Relaxed structures: GaAs0.8125Sb0.1875/Al0.25Ga0.75As0.8125Sb0.1875 on GaAs(001)

Each layer is strained to the substrate's lattice, and an alloy is one quasirandom cell.

A superlattice of the two layers (Al7As39Ga41Sb9), relaxed in r2SCAN:
96
Lattice="7.9917 0 0 0 7.9917 0 0 0 34.9129" pbc="T T T"
Ga 3.998 3.999 0.721
Ga 7.983 4.056 0.772
Ga 0.021 7.937 0.808
Ga 3.971 7.985 0.751
As 2.005 0.001 2.211
As 5.983 0.002 2.17
As 2.002 3.993 2.166
As 5.984 3.996 2.171
Ga 2.004 2.006 3.626
Ga 5.984 1.998 3.614
Ga 1.945 5.983 3.576
Ga 6.041 5.995 3.566
As 7.987 2.001 5.023
As 7.987 5.991 5.021
As 3.996 2.002 5.081
Sb 3.996 5.991 5.123
Ga 7.99 0.003 6.441
Ga 7.988 3.993 6.444
Ga 3.994 0.099 6.609
Ga 3.996 3.898 6.614
As 1.938 0.02 7.94
As 6.05 0.02 7.94
As 1.938 3.977 7.94
As 6.051 3.977 7.939
Ga 1.906 5.994 9.344
Ga 6.082 5.992 9.34
Ga 1.889 1.999 9.371
Ga 6.1 2.001 9.366
Sb 3.997 2.002 10.879
As 7.987 2.003 10.868
Sb 3.997 5.991 10.878
As 7.987 5.992 10.863
Ga 7.98 0.018 12.28
Ga 0.002 3.981 12.296
Ga 4.005 0 12.491
Ga 3.994 3.997 12.505
As 1.934 0.023 13.77
As 6.057 0.021 13.815
As 1.935 3.978 13.818
As 6.057 3.976 13.813
Ga 1.874 6.023 15.158
Ga 6.122 5.99 15.187
Ga 1.967 1.973 15.253
Ga 6.025 2.002 15.283
Sb 3.985 6.01 16.623
As 0.016 1.98 16.731
As 3.98 1.977 16.678
As 0.017 6.018 16.723
Ga 3.904 3.933 18.127
Al 0.103 3.999 18.101
Al 7.983 0.005 18.184
Ga 4.009 0.056 18.201
As 2.003 0.004 19.588
As 5.99 0 19.647
As 2 4.007 19.635
Sb 5.988 3.996 19.633
Al 2.078 1.98 21.001
Ga 5.911 1.914 21.14
Ga 2.012 6.032 21.065
Ga 5.981 6.074 21.175
As 0.036 6.045 22.547
Sb 0.036 1.967 22.59
As 3.947 1.959 22.565
As 3.962 6.029 22.561
Ga 3.915 3.997 23.937
Ga 0.097 4.105 24.014
Ga 3.976 7.985 24.049
Al 0.006 7.89 24.141
As 2.023 4.015 25.492
Sb 5.983 4.011 25.494
As 2.013 7.975 25.501
As 5.97 7.969 25.515
Ga 2.004 1.982 26.906
Ga 2.019 6.011 26.926
Ga 5.994 1.911 27.009
Ga 5.976 6.072 27.034
As 0.039 1.958 28.387
As 3.964 1.964 28.39
As 0.037 6.028 28.386
As 3.962 6.025 28.386
Al 0.106 3.994 29.745
Ga 3.924 4.014 29.742
Al 0.026 7.987 29.866
Ga 3.968 7.968 29.85
As 2.02 4.019 31.257
Sb 5.99 4.006 31.27
As 2.01 7.971 31.301
As 5.977 7.96 31.264
Al 2.11 2.007 32.645
Ga 5.879 1.894 32.735
Ga 2.003 5.991 32.757
Ga 5.99 6.074 32.827
Sb 0.014 1.984 34.168
As 3.966 1.98 34.222
As 0.015 6.013 34.229
As 3.98 6.008 34.22
